Relaxed structures from a DFT study of the Al vacancy on Al/Cu-terminated C2/m CuAl(001)

They can include metastable forms and reference structures, such as a clean host or a free molecule. Learned potentials proposed many of the starting structures, and made any amorphous part.

A slab (Al49Cu40), relaxed in r2SCAN with the first 40 atoms held:
89
Lattice="10.164 -5.9875 0 10.164 5.9875 0 0 0 24" pbc="T T F"
Al 8.131 -4.079 6.5
Al 12.197 -4.079 6.5
Al 6.098 1.909 6.5
Al 10.164 1.909 6.5
Al 14.23 1.909 6.5
Al 4.066 -0.107 6.716
Al 8.131 -0.107 6.716
Al 12.197 -0.107 6.716
Al 16.262 -0.107 6.716
Al 10.164 5.88 6.716
Al 6.098 -2.124 6.932
Al 10.164 -2.124 6.932
Al 14.23 -2.124 6.932
Al 8.131 3.864 6.932
Al 12.197 3.864 6.932
Cu 10.164 -4.214 8.177
Cu 2.033 0.129 8.245
Cu 6.098 0.129 8.245
Cu 10.164 0.129 8.245
Cu 14.23 0.129 8.245
Cu 18.295 0.129 8.245
Cu 4.066 1.774 8.177
Cu 8.131 1.774 8.177
Cu 12.197 1.774 8.177
Cu 16.262 1.774 8.177
Al 8.131 -3.517 9.502
Al 12.197 -3.517 9.502
Cu 6.098 -2.067 9.527
Cu 10.164 -2.067 9.527
Cu 14.23 -2.068 9.527
Al 6.098 2.47 9.502
Al 10.164 2.47 9.502
Al 14.23 2.47 9.502
Cu 8.131 3.92 9.527
Cu 12.197 3.92 9.527
Al 4.066 -0.618 9.553
Al 8.131 -0.618 9.553
Al 12.197 -0.618 9.553
Al 16.262 -0.618 9.553
Al 10.164 5.37 9.553
Cu 10.166 -4.255 10.848
Cu 4.055 1.74 10.845
Cu 2.028 0.091 10.9
Cu 6.087 0.111 10.866
Cu 10.16 0.118 10.865
Cu 14.235 0.117 10.879
Cu 18.307 0.103 10.869
Cu 8.14 1.741 10.859
Cu 16.261 1.735 10.86
Cu 12.205 1.752 10.859
Al 6.088 -2 12.1
Al 10.161 -2.009 12.091
Al 14.23 -2.001 12.114
Al 8.131 3.983 12.099
Al 12.202 3.991 12.219
Al 8.148 -3.995 12.362
Al 12.197 -3.991 12.384
Al 6.075 2.004 12.351
Al 10.226 1.968 12.416
Al 14.189 1.966 12.431
Al 12.174 -0.061 12.536
Al 4.064 -0.021 12.596
Al 8.111 -0.043 12.562
Al 16.281 -0.037 12.589
Al 10.162 5.947 12.603
Cu 4.069 -2.116 13.844
Cu 8.132 -2.124 13.883
Cu 12.195 -2.109 13.902
Cu 16.251 -2.142 13.903
Cu 8.104 2.258 13.872
Cu 16.307 2.282 13.891
Cu 10.191 3.835 13.901
Cu 10.178 -3.689 13.964
Cu 4.039 2.318 13.994
Al 12.264 2.724 14.659
Al 6.05 -1.343 14.936
Al 10.159 -1.214 14.864
Al 14.207 -1.108 14.866
Cu 14.286 1.386 14.856
Al 8.168 4.668 14.902
Cu 12.123 0.248 14.983
Cu 10.184 -5.914 15.064
Al 8.146 -4.485 15.099
Al 12.189 -4.511 15.142
Cu 4.027 0.062 15.061
Cu 8.054 0.068 15.062
Cu 16.347 0.074 15.055
Al 6.067 1.473 15.075
Al 10.014 1.516 15.174

A slab (Al49Cu40), relaxed in r2SCAN with the first 40 atoms held:
89
Lattice="10.164 -5.9875 0 10.164 5.9875 0 0 0 24" pbc="T T F"
Al 8.131 -4.079 6.5
Al 12.197 -4.079 6.5
Al 6.098 1.909 6.5
Al 10.164 1.909 6.5
Al 14.23 1.909 6.5
Al 4.066 -0.107 6.716
Al 8.131 -0.107 6.716
Al 12.197 -0.107 6.716
Al 16.262 -0.107 6.716
Al 10.164 5.88 6.716
Al 6.098 -2.124 6.932
Al 10.164 -2.124 6.932
Al 14.23 -2.124 6.932
Al 8.131 3.864 6.932
Al 12.197 3.864 6.932
Cu 10.164 -4.214 8.177
Cu 2.033 0.129 8.245
Cu 6.098 0.129 8.245
Cu 10.164 0.129 8.245
Cu 14.23 0.129 8.245
Cu 18.295 0.129 8.245
Cu 4.066 1.774 8.177
Cu 8.131 1.774 8.177
Cu 12.197 1.774 8.177
Cu 16.262 1.774 8.177
Al 8.131 -3.517 9.502
Al 12.197 -3.517 9.502
Cu 6.098 -2.067 9.527
Cu 10.164 -2.067 9.527
Cu 14.23 -2.068 9.527
Al 6.098 2.47 9.502
Al 10.164 2.47 9.502
Al 14.23 2.47 9.502
Cu 8.131 3.92 9.527
Cu 12.197 3.92 9.527
Al 4.066 -0.618 9.553
Al 8.131 -0.618 9.553
Al 12.197 -0.618 9.553
Al 16.262 -0.618 9.553
Al 10.164 5.37 9.553
Cu 10.158 -4.252 10.848
Cu 4.068 1.74 10.847
Cu 2.033 0.076 10.884
Cu 6.106 0.121 10.861
Cu 10.166 0.109 10.868
Cu 14.228 0.113 10.883
Cu 18.287 0.114 10.863
Cu 8.145 1.749 10.859
Cu 12.207 1.729 10.87
Cu 16.243 1.751 10.871
Al 6.096 -1.983 12.11
Al 10.196 -1.999 12.101
Al 14.198 -1.995 12.117
Al 8.11 3.998 12.109
Al 12.217 3.922 12.208
Al 10.189 2.026 12.34
Al 8.126 -3.986 12.364
Al 12.201 -4.008 12.352
Al 6.101 2.01 12.361
Al 14.195 1.978 12.423
Al 4.069 -0.026 12.574
Al 8.137 -0.022 12.58
Al 16.275 -0.031 12.582
Al 10.165 5.947 12.568
Al 12.149 0.041 12.706
Cu 10.155 -3.712 13.926
Cu 12.198 -2.162 13.885
Cu 4.077 -2.104 13.853
Cu 8.141 -2.12 13.887
Cu 16.256 -2.132 13.903
Cu 16.247 2.312 13.939
Cu 10.171 3.871 13.872
Cu 4.077 2.297 13.969
Cu 8.178 2.296 13.957
Cu 14.088 1.382 14.774
Al 6.113 -1.266 14.898
Al 10.17 -1.277 14.903
Al 14.218 -1.174 14.879
Al 12.202 4.648 14.908
Al 8.122 4.738 14.88
Al 10.383 1.586 14.987
Cu 10.159 -5.894 15.06
Al 8.113 -4.463 15.098
Al 12.197 -4.518 15.068
Cu 4.073 0.082 15.072
Cu 8.179 0.12 15.055
Cu 16.266 0.124 15.051
Al 6.13 1.495 15.084
Cu 12.158 0.026 15.163

A slab (Al49Cu40), relaxed in r2SCAN with the first 40 atoms held:
89
Lattice="10.164 -5.9875 0 10.164 5.9875 0 0 0 24" pbc="T T F"
Al 8.131 -4.079 6.5
Al 12.197 -4.079 6.5
Al 6.098 1.909 6.5
Al 10.164 1.909 6.5
Al 14.23 1.909 6.5
Al 4.066 -0.107 6.716
Al 8.131 -0.107 6.716
Al 12.197 -0.107 6.716
Al 16.262 -0.107 6.716
Al 10.164 5.88 6.716
Al 6.098 -2.124 6.932
Al 10.164 -2.124 6.932
Al 14.23 -2.124 6.932
Al 8.131 3.864 6.932
Al 12.197 3.864 6.932
Cu 10.164 -4.214 8.177
Cu 2.033 0.129 8.245
Cu 6.098 0.129 8.245
Cu 10.164 0.129 8.245
Cu 14.23 0.129 8.245
Cu 18.295 0.129 8.245
Cu 4.066 1.774 8.177
Cu 8.131 1.774 8.177
Cu 12.197 1.774 8.177
Cu 16.262 1.774 8.177
Al 8.131 -3.517 9.502
Al 12.197 -3.517 9.502
Cu 6.098 -2.067 9.527
Cu 10.164 -2.067 9.527
Cu 14.23 -2.068 9.527
Al 6.098 2.47 9.502
Al 10.164 2.47 9.502
Al 14.23 2.47 9.502
Cu 8.131 3.92 9.527
Cu 12.197 3.92 9.527
Al 4.066 -0.618 9.553
Al 8.131 -0.618 9.553
Al 12.197 -0.618 9.553
Al 16.262 -0.618 9.553
Al 10.164 5.37 9.553
Cu 10.157 -4.255 10.843
Cu 4.073 1.732 10.844
Cu 2.033 0.101 10.865
Cu 6.107 0.11 10.869
Cu 10.174 0.121 10.874
Cu 14.219 0.121 10.874
Cu 18.287 0.11 10.869
Cu 8.142 1.739 10.854
Cu 12.197 1.699 10.892
Cu 16.252 1.739 10.854
Al 6.12 -1.988 12.101
Al 10.197 -1.989 12.102
Al 14.197 -1.989 12.102
Al 8.11 3.999 12.101
Al 12.197 3.984 12.117
Al 8.133 -3.99 12.358
Al 12.197 -4.021 12.356
Al 6.097 1.998 12.358
Al 10.182 2.027 12.372
Al 14.211 2.027 12.371
Al 4.071 -0.039 12.576
Al 8.156 -0.013 12.61
Al 16.238 -0.013 12.61
Al 10.159 5.948 12.576
Al 12.197 0.073 12.925
Cu 12.197 -2.168 13.85
Cu 10.144 -3.674 13.941
Cu 4.022 -2.113 13.926
Cu 8.136 -2.134 13.876
Cu 16.258 -2.134 13.876
Cu 4.085 2.314 13.94
Cu 8.119 2.308 13.911
Cu 16.275 2.308 13.91
Cu 10.207 3.874 13.927
Al 12.197 2.357 14.425
Cu 10.147 1.219 14.664
Cu 14.246 1.219 14.664
Al 10.233 -1.19 14.849
Al 14.16 -1.19 14.849
Al 6.096 -1.285 14.908
Al 2.033 -1.054 14.928
Al 8.133 4.702 14.907
Cu 10.128 -5.832 15.062
Al 8.088 -4.461 15.108
Al 12.197 -4.368 15.127
Cu 8.103 0.058 15.083
Cu 16.291 0.058 15.083
Cu 4.102 0.155 15.062
Al 6.142 1.526 15.108

A slab (Al49Cu40), relaxed in r2SCAN with the first 40 atoms held:
89
Lattice="10.164 -5.9875 0 10.164 5.9875 0 0 0 24" pbc="T T F"
Al 8.131 -4.079 6.5
Al 12.197 -4.079 6.5
Al 6.098 1.909 6.5
Al 10.164 1.909 6.5
Al 14.23 1.909 6.5
Al 4.066 -0.107 6.716
Al 8.131 -0.107 6.716
Al 12.197 -0.107 6.716
Al 16.262 -0.107 6.716
Al 10.164 5.88 6.716
Al 6.098 -2.124 6.932
Al 10.164 -2.124 6.932
Al 14.23 -2.124 6.932
Al 8.131 3.864 6.932
Al 12.197 3.864 6.932
Cu 10.164 -4.214 8.177
Cu 2.033 0.129 8.245
Cu 6.098 0.129 8.245
Cu 10.164 0.129 8.245
Cu 14.23 0.129 8.245
Cu 18.295 0.129 8.245
Cu 4.066 1.774 8.177
Cu 8.131 1.774 8.177
Cu 12.197 1.774 8.177
Cu 16.262 1.774 8.177
Al 8.131 -3.517 9.502
Al 12.197 -3.517 9.502
Cu 6.098 -2.067 9.527
Cu 10.164 -2.067 9.527
Cu 14.23 -2.068 9.527
Al 6.098 2.47 9.502
Al 10.164 2.47 9.502
Al 14.23 2.47 9.502
Cu 8.131 3.92 9.527
Cu 12.197 3.92 9.527
Al 4.066 -0.618 9.553
Al 8.131 -0.618 9.553
Al 12.197 -0.618 9.553
Al 16.262 -0.618 9.553
Al 10.164 5.37 9.553
Cu 10.166 -4.247 10.867
Cu 6.102 0.112 10.863
Cu 10.17 0.126 10.861
Cu 14.23 0.103 10.88
Cu 18.289 0.11 10.865
Cu 2.031 0.166 10.915
Cu 4.056 1.724 10.851
Cu 8.131 1.745 10.862
Cu 12.213 1.714 10.891
Cu 16.247 1.731 10.857
Al 14.334 -2.064 12.03
Al 10.073 -2.006 12.044
Al 6.082 -2.013 12.092
Al 8.151 3.987 12.107
Al 12.201 3.993 12.099
Al 8.094 -3.997 12.372
Al 6.081 1.947 12.42
Al 10.203 1.995 12.382
Al 12.213 -3.781 12.468
Al 14.212 1.932 12.452
Al 12.151 -0.198 12.636
Al 0.025 -0.006 12.603
Al 4.056 -0.033 12.56
Al 8.122 -0.028 12.574
Al 16.317 -0.034 12.611
Cu 10.12 -3.71 13.868
Cu 16.243 -2.153 13.915
Cu 4.093 -2.101 13.899
Cu 8.178 -2.109 13.882
Cu 8.162 2.277 13.922
Cu 10.155 3.874 13.881
Cu 16.277 2.346 14
Cu 12.209 2.414 14.022
Cu 14.194 -0.741 14.083
Al 14.085 -3.288 14.49
Al 10.416 -1.343 14.701
Cu 12.142 -4.674 14.758
Al 6.142 -1.2 14.86
Al 2.053 -1.147 14.883
Al 8.103 4.7 14.91
Cu 4.145 0.237 15.01
Cu 10.092 -5.905 15.072
Al 8.134 -4.471 15.109
Cu 8.249 0.067 15.055
Cu 16.265 0.128 15.088
Cu 12.219 0.197 15.08
Al 10.2 1.516 15.11
Al 6.228 1.511 15.169
Al 14.243 1.572 15.187

A slab (Al49Cu40), relaxed in r2SCAN with the first 40 atoms held:
89
Lattice="10.164 -5.9875 0 10.164 5.9875 0 0 0 24" pbc="T T F"
Al 8.131 -4.079 6.5
Al 12.197 -4.079 6.5
Al 6.098 1.909 6.5
Al 10.164 1.909 6.5
Al 14.23 1.909 6.5
Al 4.066 -0.107 6.716
Al 8.131 -0.107 6.716
Al 12.197 -0.107 6.716
Al 16.262 -0.107 6.716
Al 10.164 5.88 6.716
Al 6.098 -2.124 6.932
Al 10.164 -2.124 6.932
Al 14.23 -2.124 6.932
Al 8.131 3.864 6.932
Al 12.197 3.864 6.932
Cu 10.164 -4.214 8.177
Cu 2.033 0.129 8.245
Cu 6.098 0.129 8.245
Cu 10.164 0.129 8.245
Cu 14.23 0.129 8.245
Cu 18.295 0.129 8.245
Cu 4.066 1.774 8.177
Cu 8.131 1.774 8.177
Cu 12.197 1.774 8.177
Cu 16.262 1.774 8.177
Al 8.131 -3.517 9.502
Al 12.197 -3.517 9.502
Cu 6.098 -2.067 9.527
Cu 10.164 -2.067 9.527
Cu 14.23 -2.068 9.527
Al 6.098 2.47 9.502
Al 10.164 2.47 9.502
Al 14.23 2.47 9.502
Cu 8.131 3.92 9.527
Cu 12.197 3.92 9.527
Al 4.066 -0.618 9.553
Al 8.131 -0.618 9.553
Al 12.197 -0.618 9.553
Al 16.262 -0.618 9.553
Al 10.164 5.37 9.553
Cu 4.066 1.697 10.834
Cu 10.169 -4.241 10.857
Cu 2.025 0.106 10.873
Cu 6.106 0.106 10.873
Cu 10.158 0.122 10.868
Cu 14.23 0.074 10.885
Cu 18.302 0.122 10.868
Cu 8.126 1.746 10.857
Cu 12.206 1.737 10.851
Cu 16.253 1.737 10.851
Al 14.23 -2.136 12.141
Al 6.059 -2.014 12.096
Al 10.138 -1.995 12.112
Al 8.157 3.993 12.112
Al 12.236 3.973 12.096
Al 8.131 -3.965 12.371
Al 12.218 -3.973 12.357
Al 6.078 2.015 12.357
Al 10.165 2.023 12.371
Al 14.23 1.892 12.459
Al 4.066 0.019 12.645
Al 8.121 -0.011 12.589
Al 12.117 -0.033 12.582
Al 16.342 -0.033 12.582
Al 10.174 5.977 12.589
Cu 4.066 -2.129 13.878
Cu 8.162 -2.1 13.9
Cu 12.249 -2.114 13.88
Cu 16.21 -2.114 13.88
Cu 14.23 -0.532 13.925
Cu 10.133 3.888 13.9
Cu 10.219 -3.662 13.994
Cu 8.076 2.325 13.994
Cu 12.172 2.358 13.992
Cu 16.287 2.358 13.992
Al 6.101 -1.22 14.876
Al 10.209 -1.233 14.888
Al 8.086 4.755 14.888
Al 12.194 4.768 14.876
Al 12.358 -4.427 15.018
Al 5.937 1.56 15.018
Cu 10.174 -5.859 15.063
Al 8.154 -4.458 15.097
Cu 4.066 0.091 15.108
Cu 8.121 0.129 15.063
Cu 12.197 0.161 15.077
Cu 16.262 0.161 15.077
Al 10.141 1.53 15.098
Al 14.23 1.624 15.218
